Relaxed structures from a DFT study of interstitial Cl at the 30° Shockley partial in Ge (Fd-3m)

They can include metastable forms and reference structures, such as a clean host or a free molecule. Learned potentials proposed many of the starting structures, and made any amorphous part.

The defect in the perfect supercell (ClGe576, charge -1), relaxed in r2SCAN:
577
Lattice="20.8635 -19.6703 0 20.8635 19.6703 0 0 0 16.0607" pbc="T T T"
Ge 20.866 -19.664 0.004
Ge 20.865 -17.204 0.001
Ge 23.183 -16.392 0.003
Ge 16.232 -13.909 0.001
Ge 23.182 -13.933 0.001
Ge 18.553 -13.1 0.001
Ge 25.499 -13.121 0.003
Ge 25.498 -10.661 0.002
Ge 11.591 -10.638 -0.001
Ge 18.552 -10.645 0
Ge 27.817 -9.851 0.003
Ge 13.911 -9.825 0.001
Ge 20.871 -9.832 0
Ge 13.912 -7.37 0
Ge 27.824 -7.386 -0.001
Ge 9.269 -6.553 0.001
Ge 16.232 -6.556 0.001
Ge 23.191 -6.556 0
Ge 30.152 -6.581 0.017
Ge 9.27 -4.099 0
Ge 16.232 -4.102 0
Ge 23.188 -4.098 -0.001
Ge 37.079 -4.076 0.015
Ge 4.628 -3.279 0.001
Ge 11.589 -3.285 0.001
Ge 18.551 -3.286 0
Ge 25.504 -3.274 0.002
Ge 4.63 -0.824 0.001
Ge 11.591 -0.83 0.001
Ge 18.552 -0.831 -0.001
Ge 39.411 -0.804 0.002
Ge 32.435 -0.71 0.032
Ge 6.949 -0.011 0.002
Ge 13.91 -0.017 0.002
Ge 20.867 -0.005 0
Ge 27.817 0.015 0.001
Ge 34.779 0.057 0.014
Ge 6.948 2.444 0.001
Ge 13.912 2.437 0.001
Ge 20.867 2.452 -0.001
Ge 27.817 2.474 -0.001
Ge 34.774 2.508 0.005
Ge 16.233 3.245 0.003
Ge 9.269 3.253 0.003
Ge 23.182 3.279 -0.001
Ge 30.125 3.32 0.007
Ge 37.098 3.308 0.004
Ge 9.266 5.707 0.003
Ge 16.239 5.696 0.006
Ge 23.182 5.736 -0.001
Ge 30.131 5.771 0.001
Ge 11.591 6.506 0.008
Ge 18.547 6.541 0.002
Ge 25.497 6.563 0
Ge 32.453 6.578 0.001
Ge 11.585 8.957 0.014
Ge 18.548 8.999 0.003
Ge 25.498 9.02 -0.001
Ge 13.929 9.73 0.032
Ge 20.862 9.83 0.001
Ge 27.813 9.846 0.001
Ge 20.862 12.289 0.004
Ge 27.814 12.301 0
Ge 23.177 13.113 0.002
Ge 23.174 15.57 0.001
Ge 18.542 16.402 0.003
Ge 32.387 -3.171 0.111
Ge 13.977 12.192 0.11
Ge 19.707 -16.383 2.01
Ge 19.707 -13.927 2.008
Ge 26.657 -13.942 2.009
Ge 15.07 -13.096 2.01
Ge 22.024 -13.112 2.01
Ge 22.025 -10.655 2.008
Ge 28.975 -10.672 2.01
Ge 15.072 -10.642 2.008
Ge 10.429 -9.823 2.008
Ge 17.391 -9.829 2.009
Ge 24.342 -9.838 2.011
Ge 10.431 -7.369 2.008
Ge 17.393 -7.375 2.007
Ge 24.347 -7.38 2.007
Ge 31.291 -7.402 2.026
Ge 12.75 -6.555 2.009
Ge 19.713 -6.56 2.007
Ge 26.665 -6.561 2.011
Ge 33.595 -6.561 2.026
Ge 5.789 -4.095 2.008
Ge 12.751 -4.1 2.008
Ge 19.713 -4.106 2.005
Ge 26.661 -4.101 2.007
Ge 33.632 -4.093 2.022
Ge 8.108 -3.281 2.009
Ge 15.071 -3.286 2.009
Ge 22.029 -3.281 2.009
Ge 28.98 -3.282 2.01
Ge 35.938 -3.254 2.027
Ge 1.159 -0.817 2.01
Ge 8.11 -0.826 2.009
Ge 15.072 -0.832 2.008
Ge 22.028 -0.824 2.006
Ge 28.978 -0.815 2.003
Ge 35.934 -0.795 2.012
Ge 3.476 0 2.01
Ge 10.43 -0.013 2.01
Ge 17.392 -0.018 2.009
Ge 24.343 0.002 2.007
Ge 38.253 0.016 2.011
Ge 31.273 0.067 2.039
Ge 10.431 2.441 2.01
Ge 17.394 2.437 2.009
Ge 3.477 2.457 2.009
Ge 24.343 2.46 2.006
Ge 31.286 2.515 2.018
Ge 38.252 2.474 2.009
Ge 5.794 3.271 2.01
Ge 12.751 3.25 2.012
Ge 19.707 3.269 2.008
Ge 26.656 3.288 2.008
Ge 33.611 3.312 2.016
Ge 12.754 5.703 2.016
Ge 19.708 5.727 2.009
Ge 26.658 5.746 2.006
Ge 33.614 5.765 2.01
Ge 8.112 6.541 2.01
Ge 15.078 6.502 2.019
Ge 22.022 6.555 2.007
Ge 28.97 6.578 2.01
Ge 15.09 8.95 2.037
Ge 22.022 9.013 2.008
Ge 28.973 9.033 2.008
Ge 10.43 9.809 2.015
Ge 17.386 9.829 2.007
Ge 24.337 9.838 2.007
Ge 17.387 12.295 2.012
Ge 24.337 12.296 2.009
Ge 19.704 13.116 2.012
Ge 26.652 13.12 2.008
Ge 19.7 15.576 2.012
Ge 22.018 16.395 2.01
Ge 20.863 -19.665 4.018
Ge 20.864 -17.208 4.016
Ge 23.182 -16.392 4.017
Ge 16.229 -13.922 4.015
Ge 23.183 -13.934 4.015
Ge 18.547 -13.107 4.016
Ge 25.5 -13.118 4.017
Ge 18.549 -10.651 4.015
Ge 25.502 -10.66 4.016
Ge 11.59 -10.639 4.015
Ge 13.91 -9.826 4.016
Ge 20.867 -9.835 4.017
Ge 27.819 -9.843 4.018
Ge 13.912 -7.372 4.015
Ge 20.871 -7.379 4.015
Ge 27.82 -7.384 4.019
Ge 9.268 -6.551 4.016
Ge 16.232 -6.559 4.016
Ge 23.189 -6.559 4.017
Ge 30.136 -6.562 4.03
Ge 9.269 -4.097 4.016
Ge 16.233 -4.104 4.014
Ge 23.188 -4.102 4.015
Ge 30.14 -4.102 4.018
Ge 37.093 -4.094 4.029
Ge 4.63 -3.276 4.018
Ge 11.589 -3.283 4.016
Ge 18.554 -3.292 4.014
Ge 25.504 -3.279 4.018
Ge 32.452 -3.271 4.025
Ge 4.634 -0.82 4.017
Ge 11.591 -0.829 4.016
Ge 18.555 -0.839 4.01
Ge 25.502 -0.82 4.013
Ge 32.456 -0.806 4.01
Ge 39.409 -0.813 4.018
Ge 6.952 -0.004 4.017
Ge 13.911 -0.017 4.017
Ge 20.867 -0.006 4.014
Ge 27.818 0.004 4.014
Ge 34.771 0.018 4.02
Ge 13.914 2.438 4.018
Ge 6.954 2.452 4.016
Ge 20.869 2.451 4.013
Ge 27.818 2.466 4.012
Ge 34.772 2.477 4.015
Ge 9.273 3.267 4.017
Ge 16.234 3.25 4.019
Ge 23.182 3.279 4.013
Ge 30.125 3.312 4.024
Ge 37.091 3.291 4.017
Ge 9.274 5.724 4.016
Ge 16.238 5.705 4.024
Ge 23.183 5.737 4.012
Ge 30.131 5.766 4.017
Ge 11.593 6.538 4.018
Ge 18.547 6.549 4.015
Ge 25.496 6.564 4.013
Ge 32.451 6.578 4.017
Ge 11.594 8.997 4.021
Ge 18.547 9.01 4.015
Ge 25.498 9.022 4.013
Ge 13.909 9.821 4.013
Ge 20.862 9.834 4.016
Ge 27.81 9.854 4.011
Ge 13.913 12.287 4.025
Ge 20.861 12.293 4.019
Ge 27.811 12.307 4.014
Ge 16.226 13.116 4.021
Ge 23.177 13.116 4.018
Ge 23.176 15.574 4.018
Ge 18.544 16.399 4.022
Ge 19.705 -16.386 6.024
Ge 19.707 -13.929 6.022
Ge 26.66 -13.939 6.023
Ge 15.069 -13.102 6.023
Ge 22.025 -13.113 6.024
Ge 22.027 -10.656 6.022
Ge 28.979 -10.665 6.024
Ge 15.071 -10.646 6.022
Ge 10.428 -9.82 6.021
Ge 17.39 -9.832 6.023
Ge 24.345 -9.838 6.025
Ge 10.43 -7.367 6.021
Ge 17.393 -7.376 6.023
Ge 24.347 -7.38 6.024
Ge 31.299 -7.386 6.033
Ge 12.75 -6.554 6.022
Ge 19.713 -6.56 6.024
Ge 26.664 -6.559 6.028
Ge 33.613 -6.56 6.035
Ge 5.788 -4.095 6.025
Ge 12.751 -4.101 6.022
Ge 19.713 -4.105 6.022
Ge 26.665 -4.1 6.024
Ge 33.616 -4.095 6.033
Ge 8.108 -3.279 6.025
Ge 15.071 -3.289 6.022
Ge 22.03 -3.282 6.024
Ge 28.98 -3.275 6.027
Ge 35.929 -3.269 6.034
Ge 1.157 -0.818 6.024
Ge 8.111 -0.824 6.023
Ge 15.074 -0.836 6.021
Ge 22.027 -0.825 6.02
Ge 28.979 -0.815 6.02
Ge 35.932 -0.809 6.025
Ge 3.474 0.001 6.025
Ge 10.431 -0.009 6.024
Ge 17.396 -0.029 6.017
Ge 24.341 0.001 6.02
Ge 31.292 0.014 6.016
Ge 38.249 0.01 6.026
Ge 10.432 2.447 6.023
Ge 17.402 2.42 6.011
Ge 3.477 2.458 6.023
Ge 24.34 2.46 6.019
Ge 31.294 2.478 6.017
Ge 38.25 2.468 6.023
Ge 5.795 3.274 6.024
Ge 12.752 3.26 6.023
Ge 19.708 3.269 6.02
Ge 26.654 3.286 6.018
Ge 33.611 3.298 6.021
Ge 12.754 5.717 6.022
Ge 19.711 5.729 6.019
Ge 26.656 5.746 6.018
Ge 33.613 5.755 6.02
Ge 8.114 6.547 6.024
Ge 15.07 6.538 6.02
Ge 22.024 6.555 6.021
Ge 28.963 6.595 6.013
Ge 15.072 9.001 6.017
Ge 22.024 9.014 6.021
Ge 28.969 9.044 6.017
Ge 10.433 9.824 6.027
Ge 17.386 9.83 6.024
Ge 24.338 9.84 6.022
Ge 17.385 12.29 6.028
Ge 24.335 12.297 6.025
Ge 19.7 13.115 6.028
Ge 26.651 13.12 6.025
Ge 19.701 15.574 6.029
Ge 22.018 16.395 6.027
Ge 20.861 -19.666 8.033
Ge 20.864 -17.208 8.03
Ge 23.182 -16.391 8.031
Ge 16.23 -13.921 8.028
Ge 23.183 -13.934 8.03
Ge 18.549 -13.106 8.03
Ge 25.501 -13.117 8.031
Ge 25.504 -10.659 8.031
Ge 11.591 -10.635 8.026
Ge 18.55 -10.65 8.029
Ge 13.91 -9.824 8.028
Ge 20.869 -9.834 8.031
Ge 27.822 -9.841 8.033
Ge 13.912 -7.37 8.029
Ge 20.874 -7.378 8.032
Ge 27.826 -7.382 8.035
Ge 9.269 -6.553 8.031
Ge 16.232 -6.557 8.03
Ge 23.193 -6.557 8.035
Ge 30.141 -6.559 8.041
Ge 9.269 -4.099 8.03
Ge 16.233 -4.103 8.029
Ge 23.192 -4.1 8.032
Ge 30.141 -4.098 8.035
Ge 37.087 -4.096 8.039
Ge 4.627 -3.277 8.035
Ge 11.589 -3.286 8.03
Ge 18.552 -3.288 8.03
Ge 25.509 -3.276 8.033
Ge 32.454 -3.271 8.044
Ge 4.633 -0.821 8.031
Ge 11.591 -0.832 8.028
Ge 18.553 -0.833 8.029
Ge 25.5 -0.817 8.026
Ge 32.455 -0.8 8.022
Ge 39.407 -0.814 8.032
Ge 6.951 -0.005 8.032
Ge 13.911 -0.02 8.028
Ge 20.867 -0.005 8.029
Ge 27.813 0.01 8.024
Ge 34.77 0.022 8.029
Ge 13.914 2.432 8.024
Ge 6.953 2.451 8.03
Ge 20.868 2.452 8.027
Ge 27.816 2.472 8.023
Ge 34.772 2.48 8.026
Ge 16.24 3.228 8.012
Ge 9.271 3.265 8.031
Ge 23.182 3.279 8.028
Ge 30.115 3.341 7.995
Ge 37.092 3.292 8.03
Ge 9.273 5.723 8.029
Ge 16.251 5.673 7.995
Ge 23.183 5.737 8.028
Ge 30.125 5.787 8.011
Ge 11.592 6.535 8.029
Ge 18.549 6.543 8.027
Ge 25.497 6.563 8.028
Ge 32.451 6.582 8.024
Ge 11.594 8.993 8.029
Ge 18.552 9.005 8.025
Ge 25.497 9.02 8.028
Ge 13.909 9.816 8.025
Ge 20.865 9.832 8.029
Ge 27.811 9.849 8.03
Ge 13.911 12.286 8.045
Ge 20.856 12.291 8.035
Ge 27.813 12.303 8.031
Ge 16.223 13.113 8.038
Ge 23.173 13.115 8.035
Ge 23.172 15.572 8.036
Ge 18.539 16.397 8.037
Ge 15.118 8.879 9.95
Ge 19.708 -16.382 10.037
Ge 19.709 -13.925 10.036
Ge 26.657 -13.943 10.037
Ge 15.072 -13.09 10.034
Ge 22.026 -13.11 10.038
Ge 22.028 -10.653 10.037
Ge 28.977 -10.672 10.038
Ge 15.072 -10.637 10.035
Ge 10.429 -9.823 10.037
Ge 17.392 -9.826 10.037
Ge 24.346 -9.835 10.038
Ge 10.431 -7.369 10.037
Ge 17.394 -7.372 10.037
Ge 24.356 -7.376 10.043
Ge 31.305 -7.4 10.04
Ge 12.75 -6.555 10.038
Ge 19.713 -6.557 10.039
Ge 26.678 -6.555 10.047
Ge 5.788 -4.098 10.039
Ge 12.751 -4.1 10.037
Ge 19.713 -4.102 10.037
Ge 26.672 -4.094 10.042
Ge 8.108 -3.283 10.039
Ge 15.071 -3.286 10.038
Ge 22.029 -3.279 10.038
Ge 28.992 -3.269 10.048
Ge 35.922 -3.253 10.041
Ge 1.156 -0.821 10.037
Ge 8.109 -0.829 10.037
Ge 15.072 -0.832 10.036
Ge 22.028 -0.822 10.036
Ge 28.976 -0.8 10.031
Ge 35.932 -0.792 10.036
Ge 3.473 -0.002 10.039
Ge 10.429 -0.018 10.036
Ge 17.391 -0.017 10.037
Ge 24.343 0.003 10.036
Ge 38.251 0.017 10.04
Ge 31.248 0.134 9.951
Ge 10.429 2.434 10.033
Ge 17.394 2.437 10.033
Ge 3.475 2.455 10.037
Ge 24.342 2.461 10.035
Ge 38.254 2.475 10.037
Ge 31.273 2.565 9.995
Ge 12.749 3.242 10.032
Ge 5.793 3.27 10.039
Ge 19.707 3.268 10.036
Ge 26.656 3.29 10.033
Ge 33.612 3.322 10.025
Ge 12.753 5.692 10.025
Ge 19.708 5.725 10.034
Ge 26.658 5.747 10.034
Ge 33.615 5.773 10.03
Ge 15.091 6.449 9.997
Ge 8.111 6.54 10.038
Ge 22.022 6.554 10.037
Ge 28.971 6.578 10.033
Ge 22.022 9.012 10.037
Ge 28.973 9.032 10.036
Ge 10.432 9.809 10.039
Ge 17.389 9.816 10.035
Ge 24.337 9.837 10.038
Ge 17.372 12.285 10.048
Ge 24.336 12.294 10.038
Ge 19.692 13.109 10.046
Ge 26.652 13.117 10.04
Ge 19.687 15.57 10.048
Ge 22.008 16.391 10.046
Ge 33.616 -6.581 10.072
Ge 33.612 -4.072 10.069
Ge 32.376 -2.952 11.928
Ge 13.99 11.97 11.928
Ge 20.863 -17.209 12.043
Ge 23.181 -16.393 12.045
Ge 16.237 -13.898 12.041
Ge 23.183 -13.933 12.043
Ge 18.557 -13.094 12.044
Ge 25.501 -13.118 12.045
Ge 25.504 -10.655 12.044
Ge 11.591 -10.638 12.043
Ge 18.554 -10.641 12.044
Ge 13.911 -9.825 12.045
Ge 20.873 -9.828 12.046
Ge 27.824 -9.839 12.045
Ge 13.912 -7.37 12.045
Ge 20.874 -7.373 12.045
Ge 9.269 -6.554 12.046
Ge 16.232 -6.556 12.046
Ge 23.192 -6.554 12.047
Ge 9.27 -4.099 12.045
Ge 16.232 -4.102 12.045
Ge 23.189 -4.097 12.045
Ge 4.627 -3.282 12.048
Ge 11.589 -3.285 12.046
Ge 18.551 -3.286 12.045
Ge 25.505 -3.273 12.046
Ge 4.629 -0.827 12.046
Ge 11.591 -0.831 12.045
Ge 18.552 -0.831 12.043
Ge 25.503 -0.814 12.043
Ge 39.403 -0.818 12.044
Ge 32.41 -0.55 11.962
Ge 6.947 -0.015 12.046
Ge 13.91 -0.017 12.046
Ge 20.867 -0.004 12.045
Ge 27.816 0.018 12.04
Ge 34.788 0.084 12.031
Ge 6.945 2.438 12.044
Ge 13.912 2.437 12.043
Ge 20.867 2.453 12.043
Ge 27.817 2.476 12.041
Ge 34.785 2.528 12.035
Ge 9.265 3.243 12.043
Ge 16.233 3.247 12.044
Ge 23.182 3.279 12.044
Ge 30.127 3.317 12.039
Ge 37.106 3.322 12.041
Ge 9.259 5.692 12.04
Ge 16.238 5.699 12.038
Ge 23.182 5.736 12.043
Ge 30.132 5.769 12.042
Ge 11.581 6.486 12.038
Ge 18.547 6.539 12.044
Ge 25.497 6.562 12.044
Ge 32.453 6.579 12.043
Ge 11.578 8.931 12.03
Ge 18.548 8.997 12.042
Ge 25.498 9.02 12.044
Ge 13.955 9.567 11.962
Ge 20.861 9.83 12.046
Ge 27.813 9.846 12.045
Ge 20.86 12.288 12.047
Ge 27.814 12.301 12.045
Ge 23.176 13.112 12.048
Ge 23.173 15.569 12.047
Ge 20.86 19.669 12.045
Ge 27.854 -7.368 12.055
Ge 30.19 -6.554 12.062
Ge 30.169 -4.063 12.069
Ge 37.038 -4.103 12.058
Ge 16.197 13.078 12.074
Ge 18.511 16.381 12.059
Cl 33.585 -5.33 13.213
Ge 28.976 -0.793 14.05
Ge 19.731 -16.354 14.054
Ge 26.632 -13.973 14.054
Ge 19.721 -13.904 14.052
Ge 15.072 -13.093 14.053
Ge 22.037 -13.099 14.053
Ge 28.915 -10.75 14.051
Ge 15.072 -10.639 14.052
Ge 22.034 -10.646 14.052
Ge 10.43 -9.824 14.053
Ge 17.392 -9.827 14.053
Ge 24.35 -9.831 14.054
Ge 31.198 -7.578 14.078
Ge 10.431 -7.369 14.053
Ge 17.393 -7.372 14.053
Ge 24.354 -7.374 14.053
Ge 33.635 -7.428 14.073
Ge 12.75 -6.555 14.054
Ge 19.712 -6.557 14.054
Ge 26.673 -6.554 14.054
Ge 5.789 -4.098 14.054
Ge 12.751 -4.1 14.053
Ge 19.712 -4.101 14.052
Ge 26.661 -4.095 14.053
Ge 8.108 -3.283 14.055
Ge 15.071 -3.286 14.054
Ge 22.028 -3.279 14.054
Ge 28.97 -3.253 14.051
Ge 33.593 -3.232 14.072
Ge 36.029 -3.087 14.079
Ge 1.151 -0.825 14.054
Ge 8.109 -0.828 14.053
Ge 15.072 -0.832 14.053
Ge 22.028 -0.822 14.052
Ge 35.996 -0.655 14.054
Ge 3.467 -0.01 14.054
Ge 10.429 -0.016 14.054
Ge 17.391 -0.017 14.053
Ge 24.343 0.004 14.052
Ge 31.276 0.075 14.055
Ge 38.311 0.091 14.052
Ge 3.464 2.443 14.053
Ge 10.429 2.438 14.053
Ge 17.394 2.437 14.052
Ge 24.343 2.461 14.051
Ge 31.287 2.522 14.057
Ge 38.28 2.531 14.052
Ge 5.78 3.248 14.054
Ge 12.749 3.248 14.055
Ge 19.707 3.269 14.053
Ge 26.657 3.289 14.052
Ge 33.614 3.315 14.053
Ge 12.75 5.7 14.053
Ge 19.707 5.726 14.052
Ge 26.658 5.747 14.051
Ge 33.615 5.768 14.051
Ge 8.084 6.482 14.053
Ge 15.078 6.495 14.059
Ge 22.022 6.553 14.053
Ge 28.971 6.578 14.053
Ge 15.088 8.942 14.055
Ge 22.022 9.011 14.052
Ge 28.974 9.032 14.052
Ge 10.366 9.663 14.056
Ge 17.389 9.808 14.054
Ge 24.337 9.837 14.054
Ge 17.396 12.268 14.054
Ge 24.337 12.293 14.054
Ge 19.704 13.11 14.058
Ge 26.653 13.117 14.055
Ge 19.692 15.568 14.056
Ge 22.011 16.389 14.055
Ge 30.12 -4.107 16.044
Ge 20.874 -7.376 16.059
Ge 25.503 -0.815 16.059
Ge 16.247 13.122 16.05
